Relaxed structures from a DFT study of atomic O adsorbed on β-Si3N4(0001) with 6.0 Si-H and 6.0 NH per nm²

They can include metastable forms and reference structures, such as a clean host or a free molecule. Learned potentials proposed many of the starting structures, and made any amorphous part.

A slab (H36N60OSi45), relaxed in r2SCAN+rVV10 with the first 60 atoms held:
142
Lattice="13.1581 0 0 -6.5791 11.3953 0 0 0 25" pbc="T T F"
H 10.907 0.976 5
H 6.859 1.361 5
H 1.971 1.461 5
H 4.328 4.775 5
H 0.28 5.159 5
H 8.55 5.26 5
H -2.251 8.573 5
H 6.859 8.957 5
H 1.971 9.058 5
H 4.546 1.866 5.36
H -0.657 2.727 5.36
H 9.268 3.005 5.359
H -2.033 5.664 5.36
H 5.922 6.525 5.36
H 2.689 6.803 5.359
H 4.546 9.463 5.36
H -0.657 10.323 5.36
H -3.89 10.602 5.359
N 8.772 0 6.197
Si 10.487 0.212 6.197
Si 7.731 1.379 6.197
Si 1.52 2.207 6.197
N -0.203 2.392 6.197
N 4.609 2.426 6.197
N 8.752 2.779 6.197
N 2.193 3.798 6.197
Si 3.908 4.011 6.197
Si 1.152 5.177 6.197
Si 8.099 6.006 6.197
N -1.97 6.225 6.197
N 6.376 6.191 6.197
N 2.173 6.577 6.197
N -4.386 7.597 6.197
Si -2.672 7.809 6.197
Si 7.731 8.975 6.197
Si 1.52 9.804 6.197
N -0.203 9.989 6.197
N 4.609 10.023 6.197
N -4.406 10.375 6.197
N 4.386 0 7.649
N 10.985 1.02 7.649
N 1.97 1.372 7.649
N 6.782 1.406 7.649
Si 5.059 1.591 7.649
Si -1.152 2.42 7.649
Si 9.251 3.586 7.649
N -2.193 3.799 7.649
N 4.406 4.818 7.649
N 0.203 5.205 7.649
N 8.549 5.171 7.649
Si -1.52 5.389 7.649
Si 5.427 6.218 7.649
Si 2.672 7.384 7.649
N 4.386 7.597 7.649
N -2.173 8.617 7.649
N 1.97 8.969 7.649
N 6.782 9.003 7.649
Si 5.059 9.188 7.649
Si -1.152 10.017 7.649
Si -3.908 11.183 7.649
N 8.773 -0.001 9.11
Si 10.488 0.202 9.094
Si 7.74 1.384 9.093
Si 1.511 2.215 9.094
N -0.218 2.395 9.103
N 4.616 2.412 9.102
N 8.76 2.791 9.104
N 2.197 3.802 9.113
Si 3.915 4 9.099
Si 1.162 5.187 9.095
Si 8.084 6.008 9.094
N -1.967 6.21 9.104
N 6.358 6.191 9.103
N 2.185 6.591 9.103
N 8.77 7.595 9.114
Si -2.671 7.798 9.094
Si 7.739 8.983 9.093
Si 1.51 9.807 9.095
N -0.217 9.987 9.102
N 4.617 10.01 9.103
N -4.399 10.388 9.104
N 10.965 1.021 10.533
N 1.982 1.393 10.532
N 6.793 1.384 10.532
N 4.401 4.807 10.548
N 0.212 5.193 10.534
N 8.543 5.182 10.538
N -2.196 8.617 10.533
N 1.982 8.985 10.533
N 6.793 8.987 10.535
Si 5.078 1.584 10.563
Si -1.161 2.406 10.568
Si 9.241 3.598 10.57
Si -1.502 5.389 10.568
Si 5.415 6.203 10.568
Si 2.662 7.398 10.573
Si 5.075 9.19 10.568
Si -1.16 9.999 10.566
Si -3.913 11.204 10.564
N 10.963 3.799 10.682
N 4.389 7.597 10.688
N -2.192 11.391 10.673
N 4.599 2.477 11.944
Si 10.474 0.254 12.007
Si 7.7 1.343 12.007
Si 1.561 2.199 12.008
N -0.145 2.366 11.951
N 8.695 2.74 11.954
Si 3.889 4.03 12.018
Si 1.126 5.152 12.008
Si 8.152 6.006 12.005
N 6.433 6.199 11.976
N -1.985 6.288 11.951
N 2.127 6.541 11.957
Si -2.679 7.853 12.008
Si 7.71 8.964 12.003
Si 1.561 9.788 12.011
N -0.145 9.959 11.951
N 4.604 10.088 11.954
N -4.455 10.353 11.955
N 2.194 3.8 12.156
N -4.386 7.609 12.16
N 2.193 11.392 12.156
H 6.091 6.88 12.648
H 2.76 6.629 12.744
H 4.575 1.935 12.798
H -0.598 2.692 12.794
H 9.21 2.965 12.796
H -2.003 5.742 12.802
H 4.512 9.523 12.788
H -0.603 10.271 12.797
H -3.953 10.593 12.799
H 10.943 1.044 13.168
H 2.004 1.398 13.17
H 6.782 1.358 13.168
H 5.298 5.127 13.248
H 0.2 5.152 13.162
H 8.597 5.199 13.163
H -2.207 8.636 13.171
H 2.006 8.99 13.172
H 6.786 8.962 13.163
O 4.369 4.863 13.342

A slab (H36N60OSi45), relaxed in r2SCAN+rVV10 with the first 60 atoms held:
142
Lattice="13.1581 0 0 -6.5791 11.3953 0 0 0 25" pbc="T T F"
H 10.907 0.976 5
H 6.859 1.361 5
H 1.971 1.461 5
H 4.328 4.775 5
H 0.28 5.159 5
H 8.55 5.26 5
H -2.251 8.573 5
H 6.859 8.957 5
H 1.971 9.058 5
H 4.546 1.866 5.36
H -0.657 2.727 5.36
H 9.268 3.005 5.359
H -2.033 5.664 5.36
H 5.922 6.525 5.36
H 2.689 6.803 5.359
H 4.546 9.463 5.36
H -0.657 10.323 5.36
H -3.89 10.602 5.359
N 8.772 0 6.197
Si 10.487 0.212 6.197
Si 7.731 1.379 6.197
Si 1.52 2.207 6.197
N -0.203 2.392 6.197
N 4.609 2.426 6.197
N 8.752 2.779 6.197
N 2.193 3.798 6.197
Si 3.908 4.011 6.197
Si 1.152 5.177 6.197
Si 8.099 6.006 6.197
N -1.97 6.225 6.197
N 6.376 6.191 6.197
N 2.173 6.577 6.197
N -4.386 7.597 6.197
Si -2.672 7.809 6.197
Si 7.731 8.975 6.197
Si 1.52 9.804 6.197
N -0.203 9.989 6.197
N 4.609 10.023 6.197
N -4.406 10.375 6.197
N 4.386 0 7.649
N 10.985 1.02 7.649
N 1.97 1.372 7.649
N 6.782 1.406 7.649
Si 5.059 1.591 7.649
Si -1.152 2.42 7.649
Si 9.251 3.586 7.649
N -2.193 3.799 7.649
N 4.406 4.818 7.649
N 0.203 5.205 7.649
N 8.549 5.171 7.649
Si -1.52 5.389 7.649
Si 5.427 6.218 7.649
Si 2.672 7.384 7.649
N 4.386 7.597 7.649
N -2.173 8.617 7.649
N 1.97 8.969 7.649
N 6.782 9.003 7.649
Si 5.059 9.188 7.649
Si -1.152 10.017 7.649
Si -3.908 11.183 7.649
Si 10.487 0.205 9.094
Si 7.746 1.388 9.091
Si 1.498 2.207 9.097
N -0.224 2.392 9.106
N 4.62 2.426 9.094
N 8.77 2.788 9.1
N 2.183 3.793 9.117
Si 3.899 4.001 9.089
Si 1.152 5.184 9.098
Si 8.089 6.011 9.09
N -1.966 6.219 9.1
N 6.359 6.182 9.103
N 2.177 6.587 9.103
N 8.765 7.6 9.118
Si -2.677 7.805 9.095
Si 7.732 8.985 9.121
Si 1.513 9.805 9.094
N -0.21 9.975 9.096
N 4.608 10.01 9.098
N -4.399 10.394 9.118
N 2.193 11.394 9.112
N 10.964 1.021 10.535
N 1.957 1.377 10.546
N 6.811 1.415 10.534
N 4.365 4.813 10.532
N 0.201 5.197 10.538
N 8.58 5.188 10.519
N -2.223 8.641 10.531
N 1.98 8.985 10.537
Si -3.849 11.245 10.537
N 4.436 0.023 10.588
Si 5.102 1.612 10.552
Si -1.164 2.409 10.573
Si 9.251 3.599 10.563
Si -1.518 5.405 10.572
Si 5.41 6.185 10.56
Si 2.653 7.393 10.572
N 6.762 8.96 10.552
Si 5.044 9.18 10.558
Si -1.155 10.002 10.553
N -2.19 3.804 10.684
N 4.377 7.581 10.681
N 4.591 2.48 11.942
N 6.44 6.085 11.932
N -2.031 6.319 11.937
N -0.155 9.965 11.946
N 4.564 10.073 11.943
Si 10.469 0.251 12.006
Si 7.706 1.363 12.013
Si 1.548 2.188 12.027
N -0.154 2.375 11.959
N 8.712 2.75 11.956
Si 3.881 4.04 12.003
Si 1.11 5.144 12.01
Si 8.153 5.972 11.995
N 2.109 6.537 11.958
Si -2.738 7.892 12.011
Si 1.551 9.8 12.007
O -3.993 10.479 11.998
Si 7.404 8.736 12.148
N 8.764 0.006 12.161
N 2.18 3.794 12.163
N 8.712 7.612 12.171
N -5.277 10.326 12.664
H 4.492 1.896 12.763
H -0.612 2.707 12.797
H 9.239 2.972 12.79
H -2.032 5.785 12.797
H 5.96 6.255 12.804
H 2.627 6.763 12.797
H 4.465 9.503 12.772
H -0.628 10.262 12.79
H 6.353 8.398 13.133
H 10.948 1.03 13.17
H 2.009 1.403 13.188
H 6.783 1.385 13.17
H 4.355 4.829 13.165
H 0.186 5.162 13.168
H 8.601 5.189 13.165
H -2.249 8.63 13.191
H 1.99 8.999 13.173
H -5.053 10.454 13.646
